Relaxed structures from a DFT study of F on Se's site in Ge4Se3S (P-1)

They can include metastable forms and reference structures, such as a clean host or a free molecule. Learned potentials proposed many of the starting structures, and made any amorphous part.

A periodic cell (FGe32S8Se23, net moment 1 μB), relaxed in DD-RSH-CAM:
64
Lattice="-11.7588 0.0165 -0.0215 3.5389 -2.9523 -10.8487 -3.7098 -11.5476 0.0072" pbc="T T T"
Ge -9.315 -10.416 -9.556
Ge -5.702 -13.421 -9.513
Ge -1.066 -7.618 -9.516
Ge -6.968 -7.498 -9.482
Se -8.203 -13.795 -9.419
Ge -3.402 -10.547 -9.423
Ge -4.526 -4.796 -9.432
Ge 1.47 -4.772 -9.35
Ge -11.479 -13.295 -9.314
Se -0.08 -10.832 -9.26
Se -5.917 -10.889 -9.234
Se -3.563 -8.013 -9.206
Se -9.474 -7.916 -9.23
Se -1.098 -5.083 -9.218
Se -2.221 -13.781 -9.052
Se -7.049 -4.989 -9.046
Ge -9.399 -13.23 -7.249
S -8.9 -10.878 -7.202
S -4.03 -5.115 -7.07
S -2.978 -10.895 -7.039
Se -6.545 -7.986 -7
Se -0.68 -7.993 -6.995
S -10.037 -5.216 -6.995
Se -1.709 -2.2 -7.019
Ge -6.511 -10.552 -6.758
Ge -0.605 -10.516 -6.74
Ge -9.919 -7.601 -6.7
Ge -4.02 -7.523 -6.7
Ge -1.651 -4.749 -6.731
F -8.104 -2.926 -6.658
Ge -2.907 -13.299 -6.597
Ge -7.735 -4.697 -6.464
Ge -10.253 -9.745 -4.154
Ge -4.35 -9.735 -4.13
Ge -7.905 -6.958 -4.149
Ge -2.025 -6.968 -4.128
Ge -5.433 -3.954 -4.149
Ge 0.418 -3.973 -4.096
Ge -9.006 -1.187 -4.134
Ge -3.105 -1.16 -4.123
Se -10.186 -12.303 -3.902
Se -5.385 -6.499 -3.858
Se -4.283 -12.282 -3.825
S -7.872 -9.362 -3.798
Se -11.265 -6.506 -3.838
S -8.961 -3.587 -3.753
S -3.043 -3.574 -3.77
S -1.972 -9.366 -3.742
Se -10.747 -9.378 -1.656
Se -4.888 -9.37 -1.648
Se -8.338 -6.474 -1.645
Se -2.476 -6.464 -1.63
Se -11.848 -3.583 -1.617
Se -5.969 -3.591 -1.648
Se -9.405 -0.723 -1.647
Se -3.551 -0.69 -1.634
Ge -13.257 -9.743 -1.382
Ge -7.403 -9.704 -1.429
Ge -8.481 -3.942 -1.377
Ge -2.623 -3.922 -1.396
Ge -6.065 -1.061 -1.39
Ge -10.838 -6.847 -1.339
Ge -4.98 -6.845 -1.343
Ge -0.155 -1.069 -1.306

A periodic cell (FGe32S8Se23, charge -1), relaxed in DD-RSH-CAM:
64
Lattice="-11.7588 0.0165 -0.0215 3.5389 -2.9523 -10.8487 -3.7098 -11.5476 0.0072" pbc="T T T"
Ge -9.306 -10.405 -9.556
Ge -5.701 -13.448 -9.49
Ge -1.048 -7.622 -9.502
Ge -6.963 -7.481 -9.478
Se -8.196 -13.804 -9.369
Ge -11.317 -13.287 -9.369
Se -0.063 -10.809 -9.356
Ge -3.384 -10.578 -9.419
Ge -4.52 -4.783 -9.431
Se -9.464 -7.898 -9.255
Ge 1.484 -4.748 -9.34
Se -5.905 -10.903 -9.224
Se -3.549 -8.038 -9.213
Se -1.095 -5.085 -9.202
Se -2.149 -13.79 -9.021
Se -7.049 -4.977 -9.029
Ge -9.515 -13.229 -7.231
S -8.94 -10.858 -7.225
S -2.916 -10.929 -7.063
S -4.028 -5.139 -7.068
Se -6.548 -7.991 -7
Se -0.659 -8.038 -6.995
S -10.025 -5.24 -6.987
Se -1.692 -2.207 -7.008
Ge -12.276 -10.581 -6.881
Ge -6.566 -10.567 -6.761
Ge -9.906 -7.623 -6.728
Ge -4.013 -7.542 -6.709
Ge -1.651 -4.755 -6.721
Ge -2.861 -13.339 -6.627
F -8.127 -2.979 -6.569
Ge -7.725 -4.732 -6.453
Ge -7.904 -6.959 -4.152
Ge -2.018 -6.982 -4.154
Ge -5.459 -3.933 -4.177
Ge -10.266 -9.741 -4.134
Ge -4.347 -9.731 -4.136
Ge 0.406 -3.965 -4.081
Ge -9.039 -1.156 -4.119
Ge -3.123 -1.131 -4.13
Se -10.203 -12.301 -3.889
Se -5.39 -6.493 -3.864
Se -4.294 -12.271 -3.824
S -7.876 -9.361 -3.797
Se -11.267 -6.508 -3.836
S -3.072 -3.548 -3.797
S -1.982 -9.366 -3.74
S -8.987 -3.555 -3.717
Se -4.886 -9.369 -1.651
Se -2.486 -6.436 -1.668
Se -5.979 -3.574 -1.655
Se -10.738 -9.386 -1.641
Se -8.339 -6.462 -1.645
Se -11.877 -3.564 -1.62
Se -9.448 -0.694 -1.621
Se -3.564 -0.675 -1.618
Ge -7.41 -9.69 -1.422
Ge -4.981 -6.842 -1.35
Ge -8.487 -3.931 -1.359
Ge -2.647 -3.904 -1.422
Ge -6.077 -1.047 -1.379
Ge -13.281 -9.715 -1.329
Ge -10.836 -6.857 -1.335
Ge -0.199 -1.028 -1.285
